Relaxed structures: F-43m GaAs(110) on Fm-3m SrTe(100)

5 cells of GaAs(110) on 5 of SrTe(100), with [1-12] along [001]; the film is strained by +4.0% and −5.0% in the plane and +0.1% along its normal. The learned potential PET-MAD placed the film on the substrate, for up to three pairs of terminations. DFT then relaxed up to 6 Å on each side of the interface, with the rest of the substrate held and the rest of the film rigid, and the same atoms of each slab alone.

The interface (60 As, 60 Ga, 30 Sr and 30 Te atoms), relaxed in r2SCAN+rVV10:
180
Lattice="4.723 4.723 0 -14.169 9.446 0 0 0 56" pbc="T T F"
Te 0.004 0.004 6.981
Te -4.719 4.727 6.981
Te 0.004 4.727 6.981
Te -9.442 9.45 6.981
Te -4.719 9.45 6.981
Sr -2.355 2.364 7.107
Sr -7.078 7.087 7.107
Sr -2.355 7.087 7.107
Sr -11.801 11.81 7.107
Sr -7.078 11.81 7.107
Sr 0.007 0.005 10.322
Sr -4.716 4.728 10.322
Sr 0.007 4.728 10.322
Sr -9.439 9.45 10.322
Sr -4.716 9.45 10.322
Te -2.358 2.365 10.365
Te 2.365 2.365 10.365
Te -7.081 7.089 10.365
Te -2.358 7.089 10.365
Te -7.081 11.812 10.365
Te 0 0 13.672
Sr -2.361 2.361 13.672
Sr 2.361 2.361 13.672
Te -4.723 4.723 13.672
Te 0 4.723 13.672
Sr -7.084 7.085 13.672
Sr -2.362 7.085 13.672
Te -9.446 9.446 13.672
Te -4.723 9.446 13.672
Sr -7.085 11.808 13.672
Sr 0 0 17.012
Te -2.361 2.361 17.012
Te 2.361 2.361 17.012
Sr -4.723 4.723 17.012
Sr 0 4.723 17.012
Te -7.084 7.085 17.012
Te -2.362 7.085 17.012
Sr -9.446 9.446 17.012
Sr -4.723 9.446 17.012
Te -7.085 11.808 17.012
Sr 2.382 2.398 20.246
Sr -2.425 2.321 20.308
Te -0.073 4.688 20.306
Te -14.13 9.466 20.27
Sr -7.021 11.9 20.345
Te -4.816 4.706 20.416
Sr -2.418 7.034 20.405
Sr -7.091 7.102 20.388
Te -9.348 9.507 20.376
Te -4.739 9.474 20.439
Te 2.431 2.45 23.421
Sr 0.048 0.113 23.516
Te -2.445 2.14 23.553
Sr -0.104 4.546 23.605
Sr -9.352 9.786 23.725
Sr -4.751 4.489 23.797
Te -2.491 6.928 23.763
Sr -4.652 9.454 23.776
Te -6.891 12.137 23.784
Te -7.16 7.284 24.076
As -9.267 11.392 26.618
As 1.089 2.97 26.651
As -2.548 4.011 26.665
As -6.221 4.874 26.669
As -5.287 10.451 26.681
Ga -7.8 6.725 26.777
Ga -6.988 12.168 26.754
Ga 3.298 3.628 27.236
Ga -4.1 5.718 27.328
Ga -0.409 4.671 27.429
As -11.495 9.147 28.64
Ga 1.118 1.627 28.743
Ga -2.627 2.669 28.737
As -7.668 8.302 28.697
Ga -9.309 10.158 28.738
As 3.622 5.435 28.807
Ga -1.668 8.396 28.781
Ga -5.496 9.33 28.796
As -0.112 6.491 28.912
As -3.877 7.473 28.904
Ga -7.852 6.931 30.744
Ga -11.653 7.847 30.748
As 1.288 3.048 30.771
As -2.471 4.034 30.79
Ga 3.48 4.018 30.825
As -6.258 5.029 30.81
Ga -0.27 4.974 30.842
Ga -4.047 5.947 30.821
As -5.328 10.689 30.81
As -9.115 11.562 30.766
As -1.065 0.744 32.79
Ga 1.123 1.699 32.79
Ga -2.655 2.643 32.79
As -0.121 6.411 32.79
As -3.899 7.356 32.79
As -7.677 8.3 32.79
Ga -1.711 8.311 32.79
As -11.456 9.245 32.79
Ga -5.489 9.255 32.79
Ga -9.267 10.2 32.79
As 1.296 3.105 34.79
As -2.482 4.05 34.79
Ga 3.485 4.06 34.789
As -6.261 4.994 34.79
Ga -0.294 5.005 34.789
Ga -4.072 5.949 34.789
Ga -7.851 6.894 34.789
Ga -11.629 7.839 34.789
As -5.316 10.662 34.79
As -9.094 11.607 34.79
As -1.065 0.744 36.789
Ga 1.123 1.699 36.789
Ga -2.655 2.643 36.789
As -0.121 6.411 36.789
As -3.899 7.356 36.789
As -7.677 8.3 36.789
Ga -1.711 8.311 36.789
As -11.456 9.245 36.789
Ga -5.489 9.255 36.789
Ga -9.267 10.2 36.789
As 1.296 3.105 38.788
As -2.482 4.05 38.788
Ga 3.485 4.06 38.788
As -6.261 4.994 38.788
Ga -0.294 5.005 38.788
Ga -4.072 5.949 38.788
Ga -7.851 6.894 38.788
Ga -11.629 7.839 38.788
As -5.316 10.662 38.788
As -9.094 11.607 38.788
As -1.065 0.744 40.787
Ga 1.123 1.699 40.787
Ga -2.655 2.643 40.787
As -0.121 6.411 40.787
As -3.899 7.356 40.787
As -7.677 8.3 40.787
Ga -1.711 8.311 40.787
As -11.456 9.245 40.787
Ga -5.489 9.255 40.787
Ga -9.267 10.2 40.787
As 1.296 3.105 42.786
As -2.482 4.05 42.786
Ga 3.485 4.06 42.786
As -6.261 4.994 42.786
Ga -0.294 5.005 42.786
Ga -4.072 5.949 42.786
Ga -7.851 6.894 42.786
Ga -11.629 7.839 42.786
As -5.316 10.662 42.786
As -9.094 11.607 42.786
As -1.069 0.72 44.798
Ga 1.125 1.684 44.766
Ga -2.654 2.628 44.766
As -0.125 6.387 44.798
As -3.903 7.332 44.798
As -7.682 8.277 44.798
Ga -1.709 8.296 44.766
As -11.46 9.221 44.798
Ga -5.487 9.241 44.766
Ga -9.266 10.185 44.766
As 1.288 3.115 46.76
As -2.49 4.059 46.76
As -6.268 5.004 46.76
As -5.324 10.672 46.76
As -9.102 11.616 46.76
Ga 3.479 4.079 46.868
Ga -0.3 5.023 46.868
Ga -4.078 5.968 46.868
Ga -7.856 6.913 46.868
Ga -11.635 7.857 46.868
Ga 1.028 1.297 48.331
Ga -2.751 2.241 48.331
Ga -1.806 7.909 48.331
Ga -5.585 8.854 48.331
Ga -9.363 9.798 48.331
As 3.584 5.303 49.019
As -0.195 6.247 49.019
As -3.973 7.192 49.019
As -7.752 8.137 49.019
As -11.53 9.081 49.019

The strained slab of F-43m GaAs(110) alone (60 As and 60 Ga atoms), relaxed in r2SCAN+rVV10:
120
Lattice="4.723 4.723 0 -14.169 9.446 0 0 0 35.84" pbc="T T F"
As 1.226 2.953 6.691
As -2.553 3.898 6.692
As -6.333 4.843 6.691
As -5.389 10.509 6.69
As -9.166 11.453 6.69
Ga 3.391 3.667 7.381
Ga -0.388 4.612 7.382
Ga -4.168 5.557 7.382
Ga -7.947 6.502 7.381
Ga -7.002 12.169 7.381
Ga 1.126 1.728 8.84
Ga -2.653 2.672 8.84
Ga -1.709 8.34 8.84
Ga -5.488 9.285 8.839
Ga -9.266 10.229 8.839
As -1.072 0.764 8.945
As -0.128 6.432 8.945
As -3.907 7.376 8.945
As -7.686 8.32 8.945
As -11.463 9.265 8.945
As 1.292 3.091 10.904
As -2.487 4.036 10.904
Ga 3.49 4.055 10.944
As -6.266 4.98 10.904
Ga -0.288 5 10.944
Ga -4.067 5.945 10.944
Ga -7.846 6.889 10.944
Ga -11.624 7.834 10.944
As -5.321 10.647 10.904
As -9.099 11.592 10.904
As -1.065 0.751 12.922
Ga 1.123 1.706 12.922
Ga -2.655 2.651 12.922
As -0.121 6.418 12.922
As -3.899 7.363 12.922
As -7.678 8.308 12.922
Ga -1.711 8.318 12.922
As -11.456 9.252 12.922
Ga -5.489 9.263 12.922
Ga -9.268 10.207 12.922
As 1.296 3.112 14.921
As -2.482 4.057 14.921
Ga 3.484 4.067 14.921
As -6.261 5.002 14.921
Ga -0.294 5.012 14.921
Ga -4.072 5.957 14.921
Ga -7.851 6.901 14.921
Ga -11.629 7.846 14.921
As -5.316 10.669 14.921
As -9.095 11.614 14.921
As -1.065 0.751 16.92
Ga 1.123 1.706 16.92
Ga -2.655 2.651 16.92
As -0.121 6.418 16.92
As -3.899 7.363 16.92
As -7.678 8.308 16.92
Ga -1.711 8.318 16.92
As -11.456 9.252 16.92
Ga -5.489 9.263 16.92
Ga -9.268 10.207 16.92
As 1.296 3.112 18.919
As -2.482 4.057 18.919
Ga 3.484 4.067 18.919
As -6.261 5.002 18.919
Ga -0.294 5.012 18.919
Ga -4.072 5.957 18.919
Ga -7.851 6.901 18.919
Ga -11.629 7.846 18.919
As -5.316 10.669 18.919
As -9.095 11.614 18.919
As -1.065 0.751 20.918
Ga 1.123 1.706 20.918
Ga -2.655 2.651 20.918
As -0.121 6.418 20.918
As -3.899 7.363 20.918
As -7.678 8.308 20.918
Ga -1.711 8.318 20.918
As -11.456 9.252 20.918
Ga -5.489 9.263 20.918
Ga -9.268 10.207 20.918
As 1.296 3.112 22.917
As -2.482 4.057 22.917
Ga 3.484 4.067 22.917
As -6.261 5.002 22.917
Ga -0.294 5.012 22.917
Ga -4.072 5.957 22.917
Ga -7.851 6.901 22.917
Ga -11.629 7.846 22.917
As -5.316 10.669 22.917
As -9.095 11.614 22.917
As -1.07 0.727 24.93
Ga 1.124 1.691 24.897
Ga -2.654 2.636 24.897
As -0.125 6.395 24.93
As -3.904 7.339 24.93
As -7.682 8.284 24.93
Ga -1.709 8.303 24.897
As -11.46 9.228 24.93
Ga -5.488 9.248 24.897
Ga -9.266 10.193 24.897
As 1.288 3.122 26.892
As -2.49 4.067 26.892
As -6.269 5.011 26.892
As -5.324 10.679 26.892
As -9.102 11.623 26.892
Ga 3.478 4.086 26.999
Ga -0.3 5.031 26.999
Ga -4.078 5.975 26.999
Ga -7.857 6.92 26.999
Ga -11.635 7.864 26.999
Ga 1.027 1.304 28.463
Ga -2.751 2.249 28.463
Ga -1.807 7.916 28.463
Ga -5.585 8.861 28.463
Ga -9.363 9.806 28.463
As 3.583 5.31 29.151
As -0.195 6.255 29.151
As -3.974 7.199 29.151
As -7.752 8.144 29.151
As -11.53 9.089 29.151
